Relaxed structures: Fm-3m Ag(111) on Pnma BaCO3(100)

13 cells of Ag(111) on 2 of BaCO3(100), with [13-4] along [011]; the film is strained by +2.3% and −1.1% in the plane and −0.2% along its normal. The learned potential PET-MAD placed the film on the substrate, for up to three pairs of terminations. DFT then relaxed up to 6 Å on each side of the interface, with the rest of the substrate held and the rest of the film rigid, and the same atoms of each slab alone.

The interface (Ag65Ba24C24O72), relaxed in r2SCAN+rVV10:
185
Lattice="5.3228 8.9186 0 -5.3228 8.9186 0 0 0 43.2" pbc="T T F"
O 0.221 1.583 6.978
C 1.335 2.238 6.96
O 1.337 3.523 6.974
O -2.877 10.498 7.003
O 0.221 10.501 6.978
O 2.446 10.498 7.003
C 1.334 11.156 6.96
O 1.337 12.441 6.974
Ba -1.329 3.58 7.826
Ba -1.329 12.498 7.826
Ba -3.996 8.274 7.926
Ba 1.326 8.274 7.926
O -2.451 6.088 8.794
O -0.217 6.087 8.805
O 2.872 6.088 8.794
C -1.334 6.724 8.823
C 3.989 6.724 8.823
O -1.333 8.019 8.813
O 3.99 8.019 8.813
O -0.217 15.006 8.805
O 0.215 2.82 10.015
C -3.991 11.1 10.011
C 1.332 11.1 10.011
O -2.874 11.738 10.019
O 0.215 11.739 10.015
O 2.448 11.738 10.019
O -3.991 9.806 10.057
O 1.331 9.806 10.057
Ba 1.333 5.201 10.937
Ba 1.332 14.119 10.937
Ba -1.332 9.661 11.039
Ba 3.991 9.661 11.039
O -1.331 5.343 11.99
C -1.331 6.636 12.039
O -2.452 7.284 12.04
O -0.21 7.284 12.04
O 2.871 7.284 12.04
O -1.331 14.261 11.99
C -1.331 15.555 12.039
O -0.21 16.203 12.04
O 0.21 1.635 13.096
C 1.331 2.283 13.097
O 1.331 3.576 13.146
O -2.871 10.553 13.096
O 0.21 10.553 13.096
O 2.452 10.553 13.096
C 1.331 11.201 13.097
O 1.331 12.495 13.146
Ba -3.992 8.171 14.11
Ba 1.331 8.171 14.11
Ba -1.331 3.711 14.162
Ba -1.331 12.63 14.162
O -1.331 8.036 15.126
O 3.992 8.036 15.126
O -2.452 6.094 15.176
O -0.21 6.094 15.176
O 2.871 6.094 15.176
C -1.331 6.742 15.175
C 3.992 6.742 15.175
O -0.21 15.012 15.176
O 0.21 2.825 16.232
C -3.992 11.095 16.233
C 1.331 11.095 16.233
O -2.871 11.743 16.232
O 0.21 11.743 16.232
O 2.452 11.743 16.232
O -3.992 9.802 16.282
O 1.331 9.802 16.282
Ba 1.331 5.207 17.246
Ba 1.331 14.126 17.246
Ba -1.331 9.667 17.297
Ba 3.992 9.667 17.297
O -1.331 5.343 18.262
C -1.331 6.636 18.311
O -2.452 7.284 18.311
O -0.21 7.284 18.311
O 2.871 7.284 18.311
O -1.331 14.261 18.262
C -1.331 15.555 18.311
O -0.21 16.203 18.311
O 0.21 1.635 19.368
C 1.331 2.283 19.368
O 1.332 3.569 19.425
O -2.871 10.553 19.368
O 0.21 10.553 19.368
O 2.452 10.553 19.368
C 1.331 11.201 19.368
O 1.33 12.487 19.425
Ba -1.329 3.712 20.448
Ba -3.992 8.176 20.386
Ba 1.33 8.175 20.384
Ba -1.333 12.622 20.445
O -2.446 6.094 21.392
O -0.212 6.097 21.4
O 2.874 6.101 21.404
C -1.33 6.737 21.414
C 3.991 6.745 21.406
O -1.331 8.03 21.404
O 3.991 8.037 21.383
O -0.216 15.018 21.384
O 0.24 2.815 22.525
C 1.305 11.06 22.547
O 0.181 11.689 22.55
O 2.415 11.715 22.508
O -3.987 9.79 22.617
O 1.322 9.772 22.629
C -3.972 11.08 22.552
O -2.848 11.709 22.559
Ba 1.359 5.218 23.516
Ba 3.992 9.678 23.544
Ba 1.305 14.116 23.49
Ba -1.337 9.588 23.582
O -1.33 5.258 24.288
C -1.347 6.54 24.393
O -0.235 7.207 24.439
O 2.888 7.341 24.424
O -1.302 14.333 24.359
C -1.307 15.621 24.386
O -0.197 16.278 24.368
O -2.466 7.183 24.453
Ag 1.024 2.201 26.827
Ag -0.999 4.266 26.808
Ag -3.083 6.333 26.923
Ag -0.128 7.054 26.938
Ag 2.658 7.72 26.886
Ag 0.632 9.811 26.9
Ag 3.488 10.469 26.928
Ag -1.439 11.771 26.869
Ag 1.461 12.486 26.885
Ag -0.588 14.471 26.94
Ag 0.212 17.308 26.852
Ag 1.855 4.906 26.973
Ag -2.259 9.087 26.951
Ag -0.557 2.658 29.206
Ag -2.597 4.695 29.187
Ag 0.232 5.389 29.203
Ag 3.123 6.077 29.207
Ag -1.794 7.44 29.212
Ag 1.086 8.14 29.216
Ag 3.94 8.812 29.197
Ag -3.87 9.498 29.21
Ag -0.972 10.179 29.231
Ag 1.898 10.88 29.239
Ag -3.014 12.222 29.229
Ag -0.16 12.909 29.223
Ag 0.652 15.674 29.2
Ag -0.149 1.021 31.53
Ag 0.67 3.765 31.53
Ag -1.377 5.824 31.53
Ag 1.489 6.51 31.53
Ag -3.425 7.882 31.53
Ag -0.559 8.568 31.53
Ag 2.307 9.254 31.53
Ag -2.606 10.626 31.53
Ag 0.26 11.312 31.53
Ag 3.126 11.998 31.53
Ag -1.787 13.37 31.53
Ag 1.079 14.056 31.53
Ag -0.968 16.114 31.53
Ag 1.102 2.136 33.861
Ag -0.945 4.195 33.861
Ag 1.921 4.881 33.861
Ag -2.993 6.253 33.861
Ag -0.126 6.939 33.861
Ag 2.74 7.625 33.861
Ag -2.174 8.997 33.861
Ag 0.692 9.683 33.861
Ag 3.559 10.369 33.861
Ag -1.355 11.741 33.861
Ag 1.511 12.427 33.861
Ag -0.536 14.485 33.861
Ag 0.283 17.23 33.861
Ag -0.518 2.571 36.21
Ag -2.565 4.629 36.21
Ag 0.301 5.315 36.21
Ag 3.167 6.002 36.21
Ag -1.746 7.374 36.21
Ag 1.12 8.06 36.21
Ag 3.986 8.746 36.21
Ag -3.793 9.432 36.21
Ag -0.927 10.118 36.21
Ag 1.939 10.804 36.21
Ag -2.974 12.176 36.21
Ag -0.108 12.862 36.21
Ag 0.711 15.606 36.21

The strained slab of Fm-3m Ag(111) alone (Ag65), relaxed in r2SCAN+rVV10:
65
Lattice="5.3228 8.9186 0 -5.3228 8.9186 0 0 0 22.4" pbc="T T F"
Ag 1.037 2.205 6.558
Ag -1.009 4.265 6.558
Ag 1.857 4.949 6.558
Ag -3.057 6.322 6.558
Ag -0.189 7.009 6.558
Ag 2.676 7.694 6.558
Ag -2.238 9.065 6.558
Ag 0.628 9.753 6.558
Ag 3.495 10.438 6.558
Ag -1.42 11.809 6.558
Ag 1.448 12.496 6.558
Ag -0.6 14.553 6.558
Ag 0.218 17.297 6.558
Ag -0.567 2.635 8.879
Ag -2.615 4.692 8.879
Ag 0.251 5.379 8.88
Ag 3.117 6.064 8.879
Ag -1.796 7.436 8.879
Ag 1.071 8.123 8.88
Ag 3.937 8.809 8.879
Ag -3.844 9.494 8.879
Ag -0.977 10.18 8.879
Ag 1.889 10.867 8.879
Ag -3.024 12.238 8.879
Ag -0.158 12.924 8.879
Ag 0.66 15.668 8.88
Ag -0.138 1.005 11.201
Ag 0.681 3.749 11.201
Ag -1.366 5.808 11.201
Ag 1.5 6.494 11.201
Ag -3.414 7.866 11.201
Ag -0.548 8.552 11.201
Ag 2.318 9.238 11.201
Ag -2.595 10.61 11.201
Ag 0.271 11.296 11.201
Ag 3.137 11.982 11.201
Ag -1.776 13.354 11.201
Ag 1.09 14.04 11.201
Ag -0.957 16.098 11.201
Ag 1.113 2.121 13.532
Ag -0.934 4.179 13.532
Ag 1.932 4.865 13.532
Ag -2.982 6.237 13.532
Ag -0.115 6.923 13.532
Ag 2.751 7.609 13.532
Ag -2.163 8.981 13.532
Ag 0.703 9.667 13.532
Ag 3.57 10.353 13.532
Ag -1.344 11.725 13.532
Ag 1.522 12.411 13.532
Ag -0.525 14.47 13.532
Ag 0.294 17.214 13.532
Ag -0.507 2.555 15.881
Ag -2.554 4.614 15.881
Ag 0.312 5.3 15.881
Ag 3.178 5.986 15.881
Ag -1.735 7.358 15.881
Ag 1.131 8.044 15.881
Ag 3.997 8.73 15.881
Ag -3.782 9.416 15.881
Ag -0.916 10.102 15.881
Ag 1.95 10.788 15.881
Ag -2.963 12.16 15.881
Ag -0.097 12.846 15.881
Ag 0.722 15.59 15.881
